Relaxed crystal structures

Pd2Au2MoTe5 (P4/mmm), relaxed in r2SCAN+rVV10:
{"group": "P4/mmm", "cell": {"a": 5.16, "c": 8.565}, "sites": [["Pd", "2e", 0, 0.5, 0.5], ["Au", "2g", 0, 0, 0.3342], ["Mo", "1c", 0.5, 0.5, 0], ["Te", "1d", 0.5, 0.5, 0.5], ["Te", "4i", 0, 0.5, 0.1816]]}

Pd2Au2MoTe5 (Cmcm), relaxed in r2SCAN+rVV10:
{"group": "Cmcm", "cell": {"a": 4.231, "b": 38.477, "c": 5.612}, "sites": [["Mo", "4a", 0, 0, 0], ["Pd", "8f", 0, 0.4022, 0], ["Au", "8f", 0, 0.1973, 0.0024], ["Te", "4c", 0, 0.0635, 0.25], ["Te", "4c", 0, 0.2691, 0.25], ["Te", "4c", 0, 0.4673, 0.25], ["Te", "4c", 0, 0.6594, 0.25], ["Te", "4c", 0, 0.8733, 0.25]]}

Pd2Au2MoTe5 (P312), relaxed in r2SCAN+rVV10:
{"group": "P312", "cell": {"a": 7.067, "c": 22.122}, "sites": [["Au", "6l", 0.2479, -0.0034, 0.0462], ["Pd", "2h", "1/3", "2/3", 0.076], ["Au", "2i", "2/3", "1/3", 0.0624], ["Te", "6l", 0.6692, -0.0106, 0.1409], ["Pd", "2g", 0, 0, 0.2088], ["Pd", "2h", "1/3", "2/3", 0.2094], ["Pd", "2i", "2/3", "1/3", 0.1999], ["Te", "6l", 0.3446, 0.0131, 0.2647], ["Te", "2i", "2/3", "1/3", 0.418], ["Te", "6l", 0.1684, 0.3336, 0.4191], ["Mo", "1b", 0, 0, 0.5], ["Mo", "3k", 0.5008, 0.4992, 0.5]]}

Pd2Au2MoTe5 (P-3), relaxed in r2SCAN+rVV10:
{"group": "P-3", "cell": {"a": 7.198, "c": 42.183}, "sites": [["Au", "2d", "1/3", "2/3", 0.0156], ["Au", "6g", 0.7582, 0.8044, 0.0286], ["Au", "6g", 0.9161, 0.5313, 0.041], ["Te", "6g", 0.3302, -0.0041, 0.0941], ["Pd", "2c", 0, 0, 0.1269], ["Pd", "2d", "1/3", "2/3", 0.1255], ["Pd", "2d", "2/3", "1/3", 0.1255], ["Te", "6g", 0.6567, 0.001, 0.1593], ["Au", "2c", 0, 0, 0.1945], ["Pd", "2d", "1/3", "2/3", 0.1949], ["Pd", "2d", "2/3", "1/3", 0.1957], ["Te", "6g", 0.342, 0.0011, 0.2306], ["Pd", "2c", 0, 0, 0.2634], ["Pd", "2d", "1/3", "2/3", 0.2631], ["Pd", "2d", "2/3", "1/3", 0.2653], ["Te", "6g", 0.6638, -0.0077, 0.2939], ["Te", "2d", "1/3", "2/3", 0.3745], ["Te", "6g", 0.3329, 0.1632, 0.375], ["Mo", "2d", "2/3", "1/3", 0.4168], ["Mo", "6g", 0.1695, 0.3341, 0.4168], ["Te", "2d", "1/3", "2/3", 0.459], ["Te", "6g", 0.3334, 0.1648, 0.4589]]}

Pd2Au2MoTe5 (P-1), relaxed in r2SCAN+rVV10:
{"group": "P-1", "cell": {"a": 7.047, "b": 7.047, "c": 44.013, "alpha": 90.27, "beta": 91.77, "gamma": 120.29}, "sites": [["Au", "2i", 0.9031, 0.1322, 0.003], ["Au", "2i", 0.7681, 0.4369, 0.0129], ["Au", "2i", 0.6089, 0.7201, 0.0254], ["Au", "2i", 0.4705, 1.023, 0.0364], ["Au", "2i", 0.2977, 0.2947, 0.0387], ["Au", "2i", 0.1586, 0.5932, 0.0495], ["Au", "2i", 1.0126, 0.875, 0.0587], ["Au", "2i", 0.8739, 0.1722, 0.0668], ["Pd", "2i", 0.6826, 0.4405, 0.0737], ["Pd", "2i", 0.5353, 0.7598, 0.0867], ["Te", "2i", 0.2049, 0.4183, 0.1155], ["Te", "2i", 0.5552, 0.1178, 0.1147], ["Te", "2i", 0.8798, 0.7546, 0.1176], ["Pd", "2i", 0.5641, 0.7674, 0.1503], ["Pd", "2i", 0.8985, 0.4351, 0.1497], ["Pd", "2i", 0.2315, 0.1051, 0.1488], ["Te", "2i", 0.9106, 0.11, 0.1802], ["Te", "2i", 0.2439, 0.7786, 0.1796], ["Te", "2i", 0.5754, 0.4384, 0.1806], ["Te", "2i", 0.2467, 0.4516, 0.2354], ["Te", "2i", 0.5808, 0.1173, 0.2351], ["Te", "2i", 0.9112, 0.7829, 0.2355], ["Pd", "2i", 0.5904, 0.7898, 0.2665], ["Pd", "2i", 0.9241, 0.4569, 0.2662], ["Pd", "2i", 0.2572, 0.1236, 0.2653], ["Te", "2i", 0.9391, 0.1303, 0.2966], ["Te", "2i", 0.267, 0.8014, 0.2967], ["Te", "2i", 0.596, 0.4564, 0.2968], ["Te", "2i", 0.2989, 0.6434, 0.3783], ["Te", "2i", 0.2987, 0.146, 0.3779], ["Te", "2i", 0.8017, 0.6485, 0.3783], ["Te", "2i", 0.7964, 0.1463, 0.3783], ["Mo", "2i", 0.6432, 0.3209, 0.4191], ["Mo", "2i", 0.1426, 0.3175, 0.4192], ["Mo", "2i", 0.644, 0.8194, 0.4192], ["Mo", "2i", 0.146, 0.82, 0.4191], ["Te", "2i", 0.3218, 0.6586, 0.4602], ["Te", "2i", 0.3218, 0.16, 0.4602], ["Te", "2i", 0.8233, 0.6612, 0.4602], ["Te", "2i", 0.8205, 0.1601, 0.4601]]}

Pd2Au2MoTe5 (C2/m), relaxed in r2SCAN+rVV10:
{"group": "C2/m", "cell": {"a": 36.55, "b": 4.268, "c": 5.869, "beta": 92.59}, "sites": [["Pd", "2a", 0, 0, 0], ["Pd", "4i", 0.5977, 0, -0.0071], ["Mo", "4i", 0.2109, 0, -0.0278], ["Te", "4i", 0.0654, 0, 0.2418], ["Te", "4i", 0.669, 0, 0.1567], ["Te", "4i", 0.2663, 0, 0.2866], ["Te", "4i", 0.8669, 0, 0.25], ["Te", "4i", 0.47, 0, 0.2353], ["Pd", "2c", 0, 0, 0.5], ["Au", "4i", 0.599, 0, 0.494], ["Au", "4i", 0.189, 0, 0.4575]]}

Pd2Au2MoTe5 (P1), relaxed in r2SCAN+rVV10:
{"group": "P1", "cell": {"a": 7.049, "b": 7.074, "c": 43.19, "alpha": 89.88, "beta": 89.25, "gamma": 120.15}, "sites": [["Au", "1a", 0.9031, 0.1322, 0.003], ["Au", "1a", 0.7683, 0.4344, 0.0128], ["Au", "1a", 0.5924, 0.7122, 0.0211], ["Au", "1a", 0.4491, 0.0171, 0.0342], ["Au", "1a", 0.275, 0.2894, 0.0437], ["Au", "1a", 0.1352, 0.5918, 0.0488], ["Pd", "1a", -0.0316, 0.8587, 0.0552], ["Pd", "1a", 0.8391, 0.1596, 0.0664], ["Pd", "1a", 0.6638, 0.4282, 0.0741], ["Pd", "1a", 0.5078, 0.7313, 0.0835], ["Au", "1a", 0.0733, 0.8575, 0.9943], ["Au", "1a", 0.221, 0.5668, 0.9855], ["Au", "1a", 0.3836, 0.281, 0.9818], ["Au", "1a", 0.5391, 0.979, 0.9621], ["Au", "1a", 0.7007, 0.6922, 0.9554], ["Au", "1a", 0.854, 0.4034, 0.9468], ["Au", "1a", 0.9978, 0.1205, 0.9377], ["Au", "1a", 0.1318, 0.8247, 0.9292], ["Au", "1a", 0.3147, 0.5663, 0.9236], ["Au", "1a", 0.4519, 0.2585, 0.9215], ["Te", "1a", 0.1647, 0.3817, 0.1087], ["Te", "1a", 0.5286, 0.0853, 0.1121], ["Te", "1a", 0.8625, 0.7552, 0.1134], ["Pd", "1a", 0.5378, 0.7602, 0.1476], ["Pd", "1a", 0.8597, 0.4152, 0.1449], ["Pd", "1a", 0.1953, 0.085, 0.1459], ["Te", "1a", 0.8675, 0.094, 0.1785], ["Te", "1a", 0.1928, 0.7473, 0.1766], ["Te", "1a", 0.5274, 0.4181, 0.177], ["Te", "1a", 0.1807, 0.4099, 0.232], ["Te", "1a", 0.5143, 0.0779, 0.2321], ["Te", "1a", 0.8478, 0.7446, 0.2325], ["Pd", "1a", 0.513, 0.7446, 0.2639], ["Pd", "1a", 0.8451, 0.4098, 0.2639], ["Pd", "1a", 0.1788, 0.0765, 0.2641], ["Te", "1a", 0.8431, 0.0769, 0.2955], ["Te", "1a", 0.1764, 0.7417, 0.2954], ["Te", "1a", 0.509, 0.4092, 0.2954], ["Te", "1a", 0.1672, 0.403, 0.3509], ["Te", "1a", 0.5012, 0.0707, 0.351], ["Te", "1a", 0.8347, 0.7373, 0.3511], ["Pd", "1a", 0.4977, 0.7358, 0.3826], ["Pd", "1a", 0.8308, 0.4024, 0.3826], ["Pd", "1a", 0.1642, 0.0689, 0.3826], ["Te", "1a", 0.8279, 0.068, 0.414], ["Te", "1a", 0.1611, 0.7345, 0.414], ["Te", "1a", 0.4939, 0.4007, 0.414], ["Te", "1a", 0.1536, 0.3978, 0.4704], ["Te", "1a", 0.4892, 0.0626, 0.4704], ["Te", "1a", 0.8184, 0.7276, 0.4704], ["Pd", "1a", 0.4833, 0.7277, 0.502], ["Pd", "1a", 0.8167, 0.3945, 0.5018], ["Pd", "1a", 0.1504, 0.0613, 0.5005], ["Te", "1a", 0.8195, 0.0601, 0.5325], ["Te", "1a", 0.146, 0.7316, 0.5327], ["Te", "1a", 0.4747, 0.3871, 0.5326], ["Te", "1a", 0.1448, 0.5498, 0.6153], ["Te", "1a", 0.1449, 0.0526, 0.6149], ["Te", "1a", 0.6478, 0.5551, 0.6153], ["Te", "1a", 0.6422, 0.0526, 0.6154], ["Mo", "1a", 0.4731, 0.2179, 0.6569], ["Mo", "1a", -0.0277, 0.2143, 0.6569], ["Mo", "1a", 0.4738, 0.7162, 0.6569], ["Mo", "1a", -0.0241, 0.717, 0.6569], ["Te", "1a", 0.1352, 0.5452, 0.6985], ["Te", "1a", 0.1353, 0.0466, 0.6986], ["Te", "1a", 0.6367, 0.5479, 0.6986], ["Te", "1a", 0.6339, 0.0466, 0.6985], ["Te", "1a", 0.461, 0.2082, 0.7798], ["Te", "1a", 0.459, 0.707, 0.7794], ["Te", "1a", -0.0396, 0.208, 0.7791], ["Te", "1a", -0.0383, 0.7083, 0.7792], ["Mo", "1a", 0.1196, 0.5362, 0.8213], ["Mo", "1a", 0.6256, 0.543, 0.821], ["Mo", "1a", 0.1174, 0.0366, 0.8211], ["Mo", "1a", 0.6254, 0.0366, 0.8211], ["Te", "1a", 0.453, 0.2038, 0.8609], ["Te", "1a", 0.4487, 0.6991, 0.8627], ["Te", "1a", -0.0499, 0.2003, 0.8635], ["Te", "1a", -0.0467, 0.704, 0.8633]]}

Pd2Au2MoTe5 (P-1), no spin, relaxed in r2SCAN+rVV10:
{"group": "P-1", "cell": {"a": 7.029, "b": 7.043, "c": 44.157, "alpha": 89.13, "beta": 91.83, "gamma": 119.91}, "sites": [["Au", "2i", 0.9034, 0.1354, 0.003], ["Pd", "2i", 0.773, 0.4461, 0.0129], ["Pd", "2i", 0.6096, 0.7277, 0.0252], ["Au", "2i", 0.4791, 1.0332, 0.033], ["Au", "2i", 0.2984, 0.3012, 0.0346], ["Au", "2i", 0.1652, 0.6051, 0.0467], ["Au", "2i", 1.0142, 0.8852, 0.0579], ["Au", "2i", 0.8761, 0.1899, 0.0658], ["Au", "2i", 0.6676, 0.4571, 0.0713], ["Au", "2i", 0.5333, 0.7834, 0.0853], ["Te", "2i", 0.1907, 0.4324, 0.1138], ["Te", "2i", 0.5759, 0.1642, 0.1187], ["Te", "2i", 0.9199, 0.8082, 0.1192], ["Pd", "2i", 0.593, 0.8204, 0.1498], ["Pd", "2i", 0.9195, 0.4789, 0.1513], ["Pd", "2i", 0.2492, 0.1493, 0.1507], ["Te", "2i", 0.9322, 0.1547, 0.1825], ["Te", "2i", 0.2662, 0.8158, 0.1801], ["Te", "2i", 0.5911, 0.4849, 0.1807], ["Te", "2i", 0.2578, 0.475, 0.236], ["Te", "2i", 0.5939, 0.1418, 0.2366], ["Te", "2i", 0.9236, 0.8072, 0.2368], ["Pd", "2i", 0.6007, 0.8105, 0.2676], ["Pd", "2i", 0.9328, 0.4763, 0.2672], ["Pd", "2i", 0.2663, 0.1429, 0.2662], ["Te", "2i", 0.9462, 0.1457, 0.2975], ["Te", "2i", 0.2729, 0.8153, 0.2975], ["Te", "2i", 0.6012, 0.471, 0.2977], ["Te", "2i", 0.3088, 0.6629, 0.3788], ["Te", "2i", 0.3081, 0.1652, 0.3783], ["Te", "2i", 0.8111, 0.668, 0.3786], ["Te", "2i", 0.8063, 0.1662, 0.3788], ["Mo", "2i", 0.6495, 0.3343, 0.4194], ["Mo", "2i", 0.149, 0.3307, 0.4195], ["Mo", "2i", 0.6507, 0.8329, 0.4195], ["Mo", "2i", 0.152, 0.833, 0.4194], ["Te", "2i", 0.3253, 0.6648, 0.4603], ["Te", "2i", 0.3251, 0.1658, 0.4604], ["Te", "2i", 0.8265, 0.6673, 0.4603], ["Te", "2i", 0.8239, 0.1663, 0.4603]]}

Pd2Au2MoTe5 (P-3), relaxed in r2SCAN+rVV10:
{"group": "P-3", "cell": {"a": 7.107, "c": 43.534}, "sites": [["Au", "2d", "1/3", "2/3", 0.0077], ["Au", "6g", 0.7573, 0.7974, 0.0285], ["Au", "6g", 0.9339, 0.5411, 0.0433], ["Au", "2d", "1/3", "2/3", 0.0742], ["Pd", "2c", 0, 0, 0.0827], ["Pd", "2d", "2/3", "1/3", 0.0905], ["Te", "6g", 0.6686, -0.0045, 0.1154], ["Pd", "2c", 0, 0, 0.1491], ["Pd", "2d", "1/3", "2/3", 0.1487], ["Pd", "2d", "2/3", "1/3", 0.1524], ["Te", "6g", 0.3289, -0.0054, 0.1801], ["Te", "6g", 0.6683, 0.0019, 0.2352], ["Pd", "2c", 0, 0, 0.266], ["Pd", "2d", "1/3", "2/3", 0.2648], ["Pd", "2d", "2/3", "1/3", 0.2665], ["Te", "6g", 0.3325, -0.0058, 0.2961], ["Te", "2d", "1/3", "2/3", 0.3774], ["Te", "6g", 0.3332, 0.1694, 0.3778], ["Mo", "2d", "2/3", "1/3", 0.4188], ["Mo", "6g", 0.1651, 0.3339, 0.4188], ["Te", "2d", "1/3", "2/3", 0.46], ["Te", "6g", 0.3332, 0.168, 0.4599]]}

Pd2Au2MoTe5 (P-1), relaxed in r2SCAN+rVV10:
{"group": "P-1", "cell": {"a": 7.722, "b": 7.626, "c": 16.626, "alpha": 84.31, "beta": 83.35, "gamma": 75.36}, "sites": [["Pd", "2i", 0.0142, 0.2092, 0.2343], ["Pd", "2i", 0.2399, 0.0119, 0.5036], ["Pd", "2i", 0.2498, 0.4993, 0], ["Pd", "2i", 0.4822, 0.7978, 0.7689], ["Au", "2i", 0.1129, 0.0961, 0.9503], ["Au", "2i", 0.1646, 0.6949, 0.1384], ["Au", "2i", 0.336, 0.3017, 0.8616], ["Au", "2i", 0.3841, 0.9065, 0.0502], ["Mo", "2i", 0.1848, 0.442, 0.4369], ["Mo", "2i", 0.37, 0.5585, 0.5628], ["Te", "2i", 0.0216, 0.8127, 0.5977], ["Te", "2i", 0.029, 0.3101, 0.0721], ["Te", "2i", 0.1469, 0.3173, 0.592], ["Te", "2i", 0.1633, 0.0435, 0.7909], ["Te", "2i", 0.2065, 0.4403, 0.264], ["Te", "2i", 0.3078, 0.5576, 0.7361], ["Te", "2i", 0.3308, 0.9592, 0.209], ["Te", "2i", 0.3448, 0.7187, 0.4084], ["Te", "2i", 0.4693, 0.6911, 0.9298], ["Te", "2i", 0.4883, 0.159, 0.4001]]}
